Relaxed structures: P63/mmc Hf2S(0001) on Cmcm V2B3(111)

8 cells of Hf2S(0001) on 2 of V2B3(111), with [1-540] along [10-1]; the film is strained by +4.7% and −5.0% in the plane and +0.1% along its normal. The learned potential PET-MAD placed the film on the substrate, for up to three pairs of terminations. DFT then relaxed up to 6 Å on each side of the interface, with the rest of the substrate held and the rest of the film rigid, and the same atoms of each slab alone.

The interface (60 B, 32 Hf, 16 S and 40 V atoms), relaxed in r2SCAN+rVV10:
148
Lattice="8.4691 0 0 -1.0771 9.2248 0 0 0 34.56" pbc="T T F"
B 2.465 8.271 6.576
B 6.7 8.271 6.576
B 3.552 0.688 6.747
B 7.786 0.688 6.747
V 0.275 9.077 6.808
V 4.509 9.077 6.808
B 3.519 4.312 7.162
B 7.754 4.312 7.162
V 1.351 4.917 7.31
V 5.585 4.917 7.31
B 1.377 7.193 7.337
B 5.611 7.193 7.337
V -0.743 6.535 7.446
V 3.492 6.535 7.446
B 2.445 1.502 7.721
B 6.679 1.502 7.721
B 2.454 3.199 7.934
B 6.688 3.199 7.934
V 0.326 2.304 8.017
V 4.561 2.304 8.017
B 0.378 7.993 8.646
B 4.612 7.993 8.646
B 1.461 0.499 8.839
B 5.695 0.499 8.839
V 2.482 8.857 8.785
V 6.717 8.857 8.785
B 1.448 3.961 9.228
B 5.683 3.961 9.228
V 3.553 4.654 9.327
V 7.788 4.654 9.327
V 1.443 6.272 9.487
V 5.677 6.272 9.487
B -0.676 6.95 9.577
B 3.558 6.95 9.577
B 0.398 1.225 9.974
B 4.633 1.225 9.974
V 2.522 2.077 10.072
V 6.756 2.077 10.072
B 0.396 2.933 10.166
B 4.631 2.933 10.166
B 2.524 7.753 10.741
B 6.758 7.753 10.741
V 0.411 8.616 10.845
V 4.646 8.616 10.845
B 3.603 0.242 10.937
B 7.837 0.242 10.937
B 3.604 3.745 11.329
B 7.839 3.745 11.329
V 1.487 4.403 11.405
V 5.721 4.403 11.405
V -0.628 6.036 11.591
V 3.598 6.039 11.6
B 1.487 6.687 11.68
B 5.716 6.694 11.663
B 2.559 0.987 12.074
B 6.792 0.985 12.066
V 0.439 1.841 12.171
V 4.669 1.834 12.161
B 2.555 2.696 12.274
B 6.792 2.695 12.263
B 0.457 7.504 12.841
B 4.687 7.503 12.836
V 2.574 8.365 12.935
V 6.802 8.365 12.92
B 0.444 9.222 13.019
B 4.683 9.218 13.021
B 5.754 3.504 13.432
B 1.523 3.504 13.471
V 3.639 4.166 13.53
V 7.879 4.169 13.536
V 1.538 5.804 13.734
V 5.769 5.799 13.681
B -0.586 6.463 13.784
B 3.638 6.467 13.789
B 0.455 0.725 14.144
B 4.684 0.717 14.143
V 6.821 1.595 14.245
V 2.589 1.571 14.264
B 0.463 2.45 14.384
B 4.707 2.448 14.358
B 2.627 7.249 15.033
B 6.89 7.261 15.041
V 0.502 8.128 14.957
V 4.749 8.099 14.987
B 2.586 8.945 15.193
B 6.845 8.941 15.185
B 7.895 3.242 15.631
B 3.713 3.268 15.622
V 5.804 3.961 15.599
V 1.556 3.893 15.672
V -0.522 5.535 15.772
V 3.727 5.536 15.783
B 5.822 6.178 15.802
B 6.764 0.517 16.108
B 1.576 6.276 16.059
V 0.421 1.318 16.224
V 4.71 1.295 16.174
B 2.556 0.43 16.351
B 2.696 2.177 16.436
B 6.766 2.174 16.536
Hf 3.018 8.058 17.58
Hf -0.027 7.635 17.847
Hf 4.685 3.077 18.088
Hf 7.811 3.729 18.084
Hf 5.418 6.089 18.098
Hf 2.119 5.166 18.185
Hf 6.944 0.567 18.371
Hf 1.825 1.538 18.416
Hf 3.728 1.153 20.547
Hf 7.382 5.832 20.463
Hf 1.853 7.095 20.479
Hf 4.877 8.065 20.535
Hf 0.522 0.041 20.622
Hf 6.641 2.433 20.647
Hf 1.232 3.527 20.612
Hf 4.239 4.711 20.57
S 5.487 0.788 22.334
S 0.057 1.967 22.342
S 3.115 3.101 22.309
S 6.136 4.317 22.305
S 0.704 5.456 22.289
S 3.712 6.591 22.301
S 6.78 7.691 22.298
S 1.365 8.891 22.306
Hf 0.566 0.078 24.056
Hf 3.607 1.232 24.056
Hf 6.649 2.385 24.056
Hf 1.221 3.538 24.056
Hf 4.262 4.691 24.056
Hf 7.304 5.844 24.056
Hf 1.876 6.997 24.056
Hf 4.917 8.15 24.056
Hf 7.131 0.495 26.465
Hf 1.703 1.648 26.465
Hf 4.744 2.801 26.465
Hf 7.785 3.954 26.465
Hf 2.358 5.107 26.465
Hf 5.399 6.261 26.465
Hf -0.029 7.414 26.465
Hf 3.012 8.567 26.465
S 5.239 0.915 28
S -0.189 2.068 28
S 2.853 3.221 28
S 5.894 4.375 28
S 0.466 5.528 28
S 3.507 6.681 28
S 6.549 7.834 28
S 1.121 8.987 28

The strained slab of P63/mmc Hf2S(0001) alone (32 Hf and 16 S atoms), relaxed in r2SCAN+rVV10:
48
Lattice="8.4691 0 0 -1.0771 9.2248 0 0 0 23.04" pbc="T T F"
Hf 7.191 0.525 6.645
Hf 1.742 1.588 6.633
Hf 4.804 2.832 6.645
Hf 7.825 3.893 6.634
Hf 2.418 5.136 6.645
Hf 5.438 6.199 6.633
Hf 0.031 7.446 6.645
Hf 3.052 8.507 6.633
Hf 3.662 1.213 8.939
Hf 1.276 3.519 8.939
Hf 7.359 5.826 8.939
Hf 4.972 8.132 8.939
Hf 0.619 0.065 8.968
Hf 6.701 2.371 8.968
Hf 4.315 4.677 8.968
Hf 1.928 6.983 8.967
S 5.523 0.798 10.722
S 0.099 1.96 10.727
S 3.136 3.105 10.723
S 6.182 4.266 10.727
S 0.75 5.411 10.723
S 3.795 6.572 10.726
S 6.832 7.717 10.723
S 1.409 8.878 10.726
Hf 0.615 0.066 12.475
Hf 3.656 1.219 12.475
Hf 6.697 2.373 12.475
Hf 1.269 3.526 12.475
Hf 4.311 4.679 12.475
Hf 7.352 5.832 12.475
Hf 1.924 6.985 12.475
Hf 4.965 8.138 12.475
Hf 7.179 0.483 14.883
Hf 1.751 1.636 14.883
Hf 4.793 2.789 14.883
Hf 7.834 3.942 14.883
Hf 2.406 5.095 14.883
Hf 5.447 6.248 14.883
Hf 0.02 7.401 14.883
Hf 3.061 8.555 14.883
S 5.288 0.903 16.418
S -0.14 2.056 16.418
S 2.901 3.209 16.418
S 5.942 4.362 16.418
S 0.515 5.515 16.418
S 3.556 6.669 16.418
S 6.597 7.822 16.418
S 1.169 8.975 16.418

The interface (60 B, 32 Hf, 16 S and 40 V atoms), relaxed in r2SCAN+rVV10:
148
Lattice="8.4691 0 0 -1.0771 9.2248 0 0 0 35.84" pbc="T T F"
B 0.35 1.733 7.114
B 4.585 1.733 7.114
B 0.339 3.371 7.317
B 4.574 3.371 7.317
V 2.385 2.532 7.355
V 6.619 2.532 7.355
B 3.466 0.675 7.813
B 7.701 0.675 7.813
B 2.45 8.228 7.861
B 6.685 8.228 7.861
V 0.264 9.149 8.044
V 4.498 9.149 8.044
B 3.487 4.262 8.302
B 7.722 4.262 8.302
V 1.365 4.86 8.548
V 5.6 4.86 8.548
B 1.356 7.185 8.633
B 5.59 7.185 8.633
V -0.763 6.541 8.733
V 3.471 6.541 8.733
B 2.498 1.451 9.191
B 6.733 1.451 9.191
V 0.366 2.308 9.335
V 4.601 2.308 9.335
B 2.494 3.181 9.388
B 6.729 3.181 9.388
B 0.364 7.985 9.918
B 4.598 7.985 9.918
B 1.438 0.477 10.136
B 5.672 0.477 10.136
V 2.477 8.856 10.062
V 6.712 8.856 10.062
B 1.439 3.981 10.532
B 5.673 3.981 10.532
V 3.56 4.656 10.599
V 7.795 4.656 10.599
V 1.44 6.278 10.78
V 5.675 6.278 10.78
B -0.68 6.946 10.865
B 3.554 6.946 10.865
B 0.407 1.22 11.292
B 4.642 1.22 11.292
V 2.53 2.067 11.392
V 6.765 2.067 11.392
B 0.406 2.933 11.485
B 4.641 2.933 11.485
B 2.527 7.75 12.029
B 6.761 7.75 12.029
V 0.41 8.607 12.128
V 4.644 8.607 12.128
B 3.604 0.238 12.227
B 7.839 0.238 12.227
B 3.603 3.743 12.633
B 7.833 3.744 12.614
V 1.498 4.403 12.699
V 5.72 4.402 12.706
V -0.628 6.037 12.88
V 3.602 6.034 12.878
B 1.482 6.702 12.963
B 5.717 6.697 12.957
B 2.571 0.965 13.4
B 6.808 0.971 13.399
V 0.449 1.818 13.492
V 4.684 1.819 13.501
B 2.57 2.675 13.584
B 6.799 2.685 13.578
B 0.451 7.515 14.139
B 4.684 7.513 14.118
V 6.805 8.38 14.246
B 5.747 0.003 14.348
V 2.567 8.383 14.262
B 0.446 9.219 14.369
B 1.514 3.464 14.714
B 5.744 3.477 14.731
V 3.638 4.147 14.815
V 7.886 4.174 14.757
V 1.522 5.782 14.981
V 5.753 5.795 14.975
B 3.626 6.477 15.043
B -0.615 6.486 15.052
V 6.876 1.58 15.547
B 0.529 0.723 15.625
B 4.74 0.704 15.614
V 2.639 1.569 15.55
B 0.492 2.413 15.75
B 4.738 2.405 15.772
V 4.735 8.094 16.228
B 2.628 7.276 16.312
B 6.831 7.302 16.314
V 0.491 8.044 16.32
B 6.812 9.006 16.478
B 7.846 3.325 16.687
B 2.614 8.995 16.703
V 1.502 3.921 16.837
V 5.782 3.96 16.815
B 3.651 3.179 16.878
V 3.685 5.467 16.94
V -0.592 5.51 16.972
B 1.589 6.142 17.122
B 5.742 6.272 17.178
Hf 5.068 1.385 18.166
Hf 2.074 0.771 18.52
Hf 3.283 7.561 18.728
Hf 6.596 8.198 18.755
Hf 8.087 2.769 18.908
Hf 2.953 3.827 19.08
Hf 5.955 5.093 19.2
Hf 0.504 6.202 19.207
Hf 0.254 0.783 21.203
Hf 4.626 8.965 21.192
Hf 3.3 1.915 21.26
Hf 6.237 3.058 21.316
Hf 3.88 5.552 21.326
Hf 1.554 7.877 21.303
Hf 0.849 4.228 21.375
Hf 6.987 6.668 21.44
S 3.835 0.116 23.041
S 6.843 1.23 23.023
S 1.415 2.357 23.035
S 4.424 3.56 23.046
S 7.462 4.69 23.078
S 2.041 5.884 23.06
S 5.075 7.06 23.066
S -0.306 8.221 23.08
Hf 0.233 0.841 24.798
Hf 3.274 1.994 24.798
Hf 6.315 3.148 24.798
Hf 0.888 4.301 24.798
Hf 3.929 5.454 24.798
Hf 6.97 6.607 24.798
Hf 1.542 7.76 24.798
Hf 4.584 8.913 24.798
Hf 2.137 0.425 27.206
Hf 5.179 1.578 27.206
Hf -0.249 2.731 27.206
Hf 2.792 3.884 27.206
Hf 5.833 5.037 27.206
Hf 0.406 6.19 27.206
Hf 3.447 7.343 27.206
Hf 6.488 8.497 27.206
S 4.029 0.005 28.741
S 7.07 1.158 28.741
S 1.642 2.311 28.741
S 4.684 3.464 28.741
S 7.725 4.617 28.741
S 2.297 5.77 28.741
S 5.338 6.923 28.741
S -0.089 8.076 28.741

The interface (60 B, 32 Hf, 16 S and 40 V atoms), relaxed in r2SCAN+rVV10:
148
Lattice="8.4691 0 0 -1.0771 9.2248 0 0 0 34.56" pbc="T T F"
B 3.54 4.279 6.591
B 7.775 4.279 6.591
V 1.37 4.916 6.748
V 5.605 4.916 6.748
V 3.477 6.466 6.925
V 7.711 6.466 6.925
B 1.406 7.122 6.913
B 5.641 7.122 6.913
B 2.53 1.464 7.322
B 6.764 1.464 7.322
B 2.466 3.137 7.3
B 6.701 3.137 7.3
V 0.326 2.367 7.513
V 4.561 2.367 7.513
B 0.335 8.017 7.923
B 4.569 8.017 7.923
B 1.4 0.497 8.088
B 5.635 0.497 8.088
V 2.437 8.862 8.197
V 6.671 8.862 8.197
B 1.455 3.959 8.664
B 5.69 3.959 8.664
V 3.554 4.658 8.765
V 7.789 4.658 8.765
V 1.431 6.266 8.946
V 5.665 6.266 8.946
B -0.672 6.972 9.006
B 3.563 6.972 9.006
B 0.412 1.213 9.385
B 4.647 1.213 9.385
V 2.52 2.072 9.528
V 6.755 2.072 9.528
B 0.401 2.928 9.606
B 4.635 2.928 9.606
B 2.51 7.759 10.149
B 6.744 7.759 10.149
B 3.592 0.244 10.339
B 7.827 0.244 10.339
V 0.4 8.615 10.251
V 4.635 8.615 10.251
B 3.6 3.741 10.765
B 7.835 3.741 10.765
V 1.481 4.409 10.843
V 5.715 4.409 10.843
V -0.639 6.037 11.028
V 3.596 6.037 11.028
B 1.481 6.705 11.103
B 5.715 6.705 11.103
B 2.564 0.976 11.5
B 6.798 0.976 11.5
V 0.446 1.832 11.599
V 4.681 1.832 11.599
B 2.553 2.688 11.719
B 6.792 2.686 11.704
B 0.439 7.515 12.241
B 4.665 7.509 12.237
V 2.548 8.363 12.325
V 6.782 8.377 12.337
B 1.509 0.006 12.435
B 5.743 0 12.416
B 1.526 3.499 12.927
B 5.761 3.493 12.884
V 3.639 4.145 12.974
V 7.883 4.142 12.966
V 1.523 5.781 13.117
V 5.751 5.786 13.114
B 3.644 6.436 13.211
B -0.603 6.455 13.172
B 0.483 0.748 13.603
B 4.703 0.744 13.561
V 2.599 1.608 13.744
V 6.837 1.6 13.71
B 4.702 2.456 13.823
B 0.485 2.461 13.877
B 2.566 7.235 14.317
B 6.801 7.246 14.305
V 0.466 8.104 14.416
V 4.694 8.168 14.374
B 2.577 8.967 14.485
B 6.794 8.987 14.499
V 5.832 3.912 15.028
V -0.534 5.56 15.115
B 3.731 3.229 15.151
B 7.954 3.265 15.189
V 1.603 3.898 15.177
V 3.694 5.536 15.248
B 1.559 6.153 15.411
B 5.843 6.1 15.48
B 2.666 0.489 15.722
V 0.518 1.224 15.743
V 4.775 1.282 15.657
B 6.852 0.529 15.753
B 6.855 2.243 16.026
B 2.712 2.164 16.156
B 4.687 7.126 16.186
V 2.606 7.854 16.326
V 6.803 7.904 16.316
B 0.418 6.997 16.471
B 0.53 8.697 16.541
B 4.663 8.745 16.644
Hf 4.19 3.535 17.686
Hf 7.227 4.955 17.726
Hf 1.84 5.711 17.996
Hf 3.473 0.501 18.135
Hf 1.14 2.641 18.089
Hf 6.698 1.139 18.194
Hf 4.925 7.049 18.396
Hf -0.451 8.178 18.543
Hf 4.696 1.805 20.531
Hf 7.716 2.958 20.48
Hf 2.37 4.046 20.494
Hf 5.349 5.096 20.507
Hf 2.835 7.529 20.488
Hf 1.627 0.685 20.621
Hf -0.108 6.2 20.583
Hf 5.981 8.663 20.703
S 8.229 1.044 22.334
S 2.838 2.188 22.311
S 5.87 3.306 22.302
S 0.45 4.42 22.303
S 3.475 5.617 22.265
S 6.508 6.714 22.315
S 1.069 7.907 22.306
S 4.069 9.082 22.307
Hf 1.642 0.584 24.051
Hf 4.683 1.737 24.051
Hf 7.724 2.89 24.051
Hf 2.296 4.043 24.051
Hf 5.338 5.196 24.051
Hf -0.09 6.349 24.051
Hf 2.951 7.502 24.051
Hf 5.992 8.655 24.051
Hf 3.546 0.167 26.459
Hf 6.588 1.32 26.459
Hf 1.16 2.473 26.459
Hf 4.201 3.626 26.459
Hf 7.242 4.779 26.459
Hf 1.814 5.933 26.459
Hf 4.856 7.086 26.459
Hf -0.572 8.239 26.459
S 0.01 0.9 27.994
S 3.051 2.053 27.994
S 6.092 3.206 27.994
S 0.665 4.359 27.994
S 3.706 5.512 27.994
S 6.747 6.665 27.994
S 1.319 7.818 27.994
S 4.361 8.972 27.994
